Relaxed structures from a DFT study of an O vacancy holding one H in amorphous In-Ga-Zn oxide (In:Ga:Zn = 3:2:1)

They can include metastable forms and reference structures, such as a clean host or a free molecule. Learned potentials proposed many of the starting structures, and made any amorphous part.

A periodic cell (Ga24HIn36O101Zn12, charge +1), relaxed in HSE06:
174
Lattice="13.0773 0 0 0 13.0773 0 0 0 13.0773" pbc="T T T"
O 10.552 0.491 0.022
O 7.467 1.151 0.24
In 1.154 3.981 0.315
O 5.41 6.648 0.352
In 10.528 9.309 0.613
O 0.828 10.351 0.642
O 2.775 5.412 0.656
Ga 11.864 1.347 0.871
In 8.992 5.077 0.852
O 12.552 8.127 0.935
In 8.921 12.721 0.976
O 3.163 8.9 1.111
O 2.841 12.25 1.065
O 2.109 2.297 1.197
O 7.742 11.121 1.327
O 0.163 0.185 1.387
O 4.929 1.403 1.399
Zn 7.641 8.423 1.418
O 5.352 3.979 1.627
Ga 1.23 8.747 1.658
In 6.784 2.399 1.793
O 7.85 6.552 2.049
O 10.914 10.858 2.033
O 0.262 4.63 2.077
O 10.45 5.791 2.109
In 12.38 6.453 2.249
Zn 4.385 12.724 2.154
O 8.513 3.546 2.278
O 6.1 9.27 2.316
In 12.908 11.348 2.253
O 11.477 2.34 2.367
In 5.936 5.846 2.355
O 9.506 8.648 2.435
In 3.677 2.804 2.521
Ga 2.722 5.874 2.468
O 1.356 7.111 2.56
Ga 4.362 8.715 2.603
O 9.147 0.662 2.695
Zn 1.373 0.766 2.945
Ga 9.738 2.359 2.94
O 4.259 6.92 3.009
Ga 6.885 10.847 3.112
Ga 12.771 3.389 3.23
O 0.733 9.689 3.196
O 5.982 12.472 3.2
O 3.285 0.783 3.43
Ga 10.026 10.059 3.529
O 3.242 4.513 3.599
In 9.416 6.85 3.669
O 6.578 2.21 3.919
O 1.063 2.409 3.891
O 8.61 11.096 3.993
O 0.544 12.323 3.999
O 3.705 9.604 4.054
O 11.737 7.049 4.179
O 6.337 5.18 4.324
Zn 9.287 12.956 4.439
Zn 1.994 10.487 4.548
Ga 6.302 0.531 4.636
Zn 12.821 8.63 4.635
O 9.437 2.387 4.726
In 7.838 3.817 4.797
O 11.991 3.83 4.77
O 11.193 9.753 4.892
O 6.295 10.45 4.964
Ga 3.39 0.337 5.197
O 9.374 5.365 5.151
In 4.661 5.814 5.345
O 8.701 8.217 5.345
Ga 4.893 9.432 5.48
Ga 12.743 12.704 5.541
O 10.9 13.005 5.467
O 7.772 0.045 5.7
Ga 1.197 2.517 5.739
O 5.642 7.736 5.665
In 11.661 5.576 5.763
O 2.713 11.825 5.777
O 1.031 9.405 5.93
O 5.041 0.388 5.958
O 2.895 1.93 5.986
In 11.064 2.258 5.975
O 2.928 6.646 5.953
Zn 7.738 11.046 6.035
O 12.953 1.329 6.237
Ga 7.258 7.987 6.478
In 10.293 8.865 6.574
O 0.123 6.578 6.693
Zn 2.432 8.244 6.796
O 8.018 3.535 6.905
O 0.971 3.816 6.942
Zn 1.738 5.532 6.859
O 3.911 9.624 7.071
O 9.365 10.733 7.13
O 12.657 11.709 7.095
O 4.797 4.756 7.196
O 10.927 3.858 7.279
O 10.714 6.904 7.279
In 7.84 1.263 7.425
In 9.291 5.272 7.406
Ga 0.429 10.093 7.547
Ga 3.241 11.41 7.544
In 10.705 12.295 7.577
O 9.946 1.194 7.679
In 4.096 1.711 7.666
O 7.695 6.615 7.67
O 7.014 9.454 7.653
Zn 6.403 3.916 7.887
O 6.072 2.03 8.048
O 11.92 9.176 8.021
O 2.777 0.108 8.137
Ga 12.569 7.349 8.226
O 1.289 8.29 8.44
O 7.452 12.531 8.576
O 1.774 10.826 8.683
Zn 1.263 3.542 8.805
O 2.117 5.443 8.922
O 4.596 11.345 8.944
In 4.231 5.484 9.041
In 10.416 2.699 9.079
O 3.122 2.859 9.137
O 5.238 7.403 9.144
In 5.36 9.443 9.061
In 8.357 10.627 9.06
Ga 6.911 6.67 9.332
Ga 5.783 12.736 9.357
H 4.684 0.771 9.46
O 9.784 4.747 9.462
O 6.423 4.88 9.617
O 10.513 11.628 9.573
O 12.5 3.29 9.847
O 9.517 9.057 9.8
O 12.405 6.649 9.922
Zn 11.286 9.798 9.853
O 8.477 2.492 10.045
In 2.123 12.68 9.968
In 1.998 9.174 10.18
O 6.852 10.091 10.432
O 11.005 1.117 10.52
In 11.448 5.023 10.808
O 7.974 6.746 10.802
O 12.967 9.402 10.825
Ga 3.385 2.576 10.918
In 8.213 4.485 10.893
In 1.74 5.573 10.929
Ga 12.596 1.888 11.069
O 3.915 5.64 11.148
O 6.381 12.989 11.087
O 0.616 0.411 11.205
In 8.094 1.041 11.329
Ga 8.99 8.161 11.288
O 3.851 9.185 11.277
Ga 10.627 12.495 11.316
O 1.874 3.492 11.439
O 1.894 11.145 11.406
O 3.248 0.746 11.498
O 1.75 7.558 11.656
O 4.953 2.785 11.797
O 8.819 12.192 11.803
In 12.679 7.563 11.926
Ga 0.172 10.764 12.068
O 9.977 4.607 12.164
O 13.066 5.44 12.181
O 10.617 7.873 12.174
O 11.478 11.105 12.237
In 7.056 10.881 12.341
In 3.732 7.385 12.516
In 5.188 0.703 12.557
In 5.239 4.673 12.633
O 12.719 2.478 12.802
O 7.328 4.374 12.761
O 8.39 9.123 12.787
In 3.397 10.656 12.877
O 5.216 11.604 13.04
In 1.789 0.622 13.067
